Relaxed structures: P63/mmc Ta2GaC(0001) on Fm-3m Au(111)

12 cells of Ta2GaC(0001) on 13 of Au(111), with [01-10] along [3-41]; the film is strained by −2.3% and −2.3% in the plane and +2.1% along its normal. The learned potential PET-MAD placed the film on the substrate, for up to three pairs of terminations. DFT then relaxed up to 6 Å on each side of the interface, with the rest of the substrate held and the rest of the film rigid, and the same atoms of each slab alone.

The interface (65 Au, 24 C, 24 Ga and 48 Ta atoms), relaxed in r2SCAN+rVV10:
161
Lattice="-2.9074 10.0714 0 -7.2684 -7.5535 0 0 0 38.4" pbc="T T F"
Au -7.267 -5.878 7.369
Au -5.813 -3.36 7.369
Au -7.267 -0.842 7.369
Au -4.359 -0.842 7.369
Au -1.452 -0.842 7.369
Au -8.721 1.676 7.369
Au -5.813 1.676 7.369
Au -2.906 1.676 7.369
Au -7.267 4.194 7.369
Au -4.359 4.194 7.369
Au -1.452 4.194 7.369
Au -5.813 6.711 7.369
Au -2.906 6.711 7.369
Au -5.814 -5.04 9.797
Au -7.268 -2.522 9.797
Au -4.361 -2.522 9.797
Au -8.722 -0.004 9.797
Au -5.814 -0.004 9.797
Au -2.907 -0.004 9.797
Au -7.268 2.514 9.797
Au -4.361 2.514 9.797
Au -1.454 2.514 9.797
Au -5.814 5.032 9.797
Au -2.907 5.032 9.797
Au -4.361 7.549 9.797
Au -2.907 10.067 9.797
Au -7.268 -4.196 12.168
Au -4.361 -4.196 12.168
Au -8.722 -1.679 12.168
Au -5.815 -1.679 12.168
Au -2.907 -1.679 12.168
Au -7.268 0.839 12.168
Au -4.361 0.839 12.168
Au -1.454 0.839 12.168
Au -8.722 3.357 12.168
Au -5.815 3.357 12.168
Au -2.907 3.357 12.168
Au -4.361 5.875 12.168
Au -2.907 8.393 12.168
Au -7.242 -5.837 14.541
Au -5.856 -3.343 14.499
Au -1.421 -0.885 14.498
Au -7.265 -0.772 14.544
Au -4.347 -0.833 14.501
Au -8.739 1.671 14.547
Au -5.772 1.74 14.496
Au -2.827 1.681 14.546
Au -7.221 4.188 14.543
Au -5.839 6.668 14.54
Au -4.292 4.17 14.614
Au -1.42 4.262 14.617
Au -2.942 6.706 14.614
Au -5.564 -5.022 16.929
Au -4.761 -2.428 16.889
Au -2.778 -0.389 16.889
Au -0.137 0.225 16.935
Au -5.556 0.367 16.893
Au -7.411 2.354 16.944
Au -7.396 -1.777 17.115
Au -9.312 0.245 17.077
Au -3.652 2.303 17.108
Au -0.95 2.948 17.083
Au -5.686 4.418 17.082
Au -2.89 5.056 17.075
Au -4.897 7.08 17.107
Ta -6.764 -3.369 19.315
Ta -5.36 2.532 19.313
Ta -3.865 8.432 19.319
Ta -7.522 -6.23 19.377
Ta -3.812 -2.506 19.38
Ta -8.966 -1.261 19.392
Ta -6.089 -0.466 19.378
Ta -3.178 0.49 19.383
Ta -8.277 1.659 19.384
Ta -2.439 3.381 19.391
Ta -7.465 4.609 19.375
Ta -4.583 5.475 19.39
C -7.999 -4.578 20.627
C -5.069 -3.764 20.577
C -7.279 -1.698 20.629
C -4.364 -0.825 20.58
C -1.467 0.037 20.578
C -9.473 0.423 20.631
C -6.559 1.251 20.573
C -3.663 2.133 20.63
C -8.727 3.372 20.58
C -5.801 4.2 20.628
C -5.062 7.159 20.631
C -2.91 5.051 20.655
Ta -6.287 -5.021 21.881
Ta -8.472 -2.928 21.905
Ta -5.562 -2.093 21.881
Ta -2.667 -1.227 21.884
Ta -7.758 0.009 21.892
Ta -4.864 0.848 21.881
Ta -1.944 1.698 21.892
Ta -9.947 2.125 21.882
Ta -7.034 2.938 21.882
Ta -4.134 3.784 21.906
Ta -6.3 5.89 21.891
Ta -3.399 6.743 21.907
Ga -7.518 -6.281 24.085
Ga -6.792 -3.343 24.085
Ga -3.884 -2.504 24.085
Ga -8.972 -1.245 24.085
Ga -6.065 -0.406 24.085
Ga -3.157 0.434 24.085
Ga -8.245 1.692 24.085
Ga -5.338 2.532 24.085
Ga -2.431 3.371 24.085
Ga -7.518 4.63 24.085
Ga -4.611 5.469 24.085
Ga -3.884 8.407 24.085
Ta -6.308 -5.019 26.268
Ta -8.489 -2.921 26.268
Ta -5.581 -2.082 26.268
Ta -2.674 -1.242 26.268
Ta -7.762 0.017 26.268
Ta -4.854 0.856 26.268
Ta -1.947 1.695 26.268
Ta -9.942 2.115 26.268
Ta -7.035 2.954 26.268
Ta -4.128 3.793 26.268
Ta -6.308 5.891 26.268
Ta -3.401 6.731 26.268
C -8.001 -4.601 27.558
C -5.094 -3.761 27.558
C -7.274 -1.663 27.558
C -4.367 -0.824 27.558
C -1.46 0.015 27.558
C -9.455 0.435 27.558
C -6.548 1.274 27.558
C -3.64 2.114 27.558
C -8.728 3.373 27.558
C -5.821 4.212 27.558
C -2.913 5.051 27.558
C -5.094 7.149 27.558
Ta -7.517 -6.278 28.831
Ta -6.79 -3.34 28.831
Ta -3.882 -2.501 28.831
Ta -8.97 -1.242 28.831
Ta -6.063 -0.403 28.831
Ta -3.156 0.436 28.831
Ta -8.243 1.695 28.831
Ta -5.336 2.535 28.831
Ta -2.429 3.374 28.831
Ta -7.517 4.633 28.831
Ta -4.609 5.472 28.831
Ta -3.882 8.41 28.831
Ga -6.302 -5.025 31.006
Ga -8.483 -2.927 31.006
Ga -5.576 -2.088 31.006
Ga -2.668 -1.249 31.006
Ga -7.756 0.01 31.006
Ga -4.849 0.85 31.006
Ga -1.941 1.689 31.006
Ga -9.937 2.108 31.006
Ga -7.029 2.948 31.006
Ga -4.122 3.787 31.006
Ga -6.302 5.885 31.006
Ga -3.395 6.724 31.006

The strained slab of P63/mmc Ta2GaC(0001) alone (24 C, 24 Ga and 48 Ta atoms), relaxed in r2SCAN+rVV10:
96
Lattice="-2.9074 10.0714 0 -7.2684 -7.5535 0 0 0 25.6" pbc="T T F"
Ta -7.481 -6.294 7.019
Ta -6.754 -3.357 7.019
Ta -3.847 -2.517 7.019
Ta -8.934 -1.259 7.019
Ta -6.027 -0.419 7.019
Ta -3.12 0.42 7.019
Ta -8.208 1.679 7.019
Ta -5.3 2.518 7.019
Ta -2.393 3.358 7.019
Ta -7.481 4.616 7.019
Ta -4.574 5.456 7.019
Ta -3.847 8.393 7.019
C -7.976 -4.613 8.235
C -5.069 -3.774 8.235
C -7.25 -1.675 8.235
C -4.342 -0.836 8.235
C -1.435 0.003 8.235
C -9.43 0.423 8.235
C -6.523 1.262 8.235
C -3.615 2.101 8.235
C -8.703 3.36 8.235
C -5.796 4.2 8.235
C -2.889 5.039 8.235
C -5.069 7.137 8.235
Ta -6.286 -5.031 9.511
Ta -8.467 -2.933 9.511
Ta -5.559 -2.094 9.512
Ta -2.652 -1.254 9.512
Ta -7.74 0.005 9.511
Ta -4.832 0.844 9.512
Ta -1.925 1.683 9.511
Ta -9.92 2.103 9.512
Ta -7.013 2.942 9.512
Ta -4.106 3.781 9.512
Ta -6.286 5.88 9.511
Ta -3.379 6.719 9.511
Ga -7.5 -6.29 11.715
Ga -6.773 -3.353 11.715
Ga -3.866 -2.513 11.715
Ga -8.954 -1.255 11.715
Ga -6.046 -0.415 11.715
Ga -3.139 0.424 11.715
Ga -8.227 1.683 11.715
Ga -5.319 2.522 11.715
Ga -2.412 3.362 11.715
Ga -7.5 4.62 11.715
Ga -4.592 5.46 11.715
Ga -3.866 8.397 11.715
Ta -6.29 -5.029 13.898
Ta -8.47 -2.93 13.898
Ta -5.563 -2.091 13.898
Ta -2.655 -1.252 13.898
Ta -7.743 0.007 13.898
Ta -4.836 0.846 13.898
Ta -1.928 1.686 13.898
Ta -9.924 2.105 13.898
Ta -7.016 2.945 13.898
Ta -4.109 3.784 13.898
Ta -6.289 5.882 13.898
Ta -3.382 6.721 13.898
C -7.983 -4.61 15.188
C -5.075 -3.771 15.188
C -7.256 -1.673 15.188
C -4.348 -0.833 15.188
C -1.441 0.006 15.188
C -9.436 0.426 15.188
C -6.529 1.265 15.188
C -3.622 2.104 15.188
C -8.71 3.363 15.188
C -5.802 4.202 15.188
C -2.895 5.042 15.188
C -5.075 7.14 15.188
Ta -7.498 -6.287 16.461
Ta -6.771 -3.35 16.461
Ta -3.864 -2.511 16.461
Ta -8.952 -1.252 16.461
Ta -6.044 -0.412 16.461
Ta -3.137 0.427 16.461
Ta -8.225 1.686 16.461
Ta -5.317 2.525 16.461
Ta -2.41 3.364 16.461
Ta -7.498 4.623 16.461
Ta -4.591 5.463 16.461
Ta -3.864 8.4 16.461
Ga -6.284 -5.035 18.636
Ga -8.464 -2.937 18.636
Ga -5.557 -2.097 18.636
Ga -2.65 -1.258 18.636
Ga -7.737 0.001 18.636
Ga -4.83 0.84 18.636
Ga -1.923 1.679 18.636
Ga -9.918 2.099 18.636
Ga -7.011 2.938 18.636
Ga -4.103 3.778 18.636
Ga -6.284 5.876 18.636
Ga -3.376 6.715 18.636
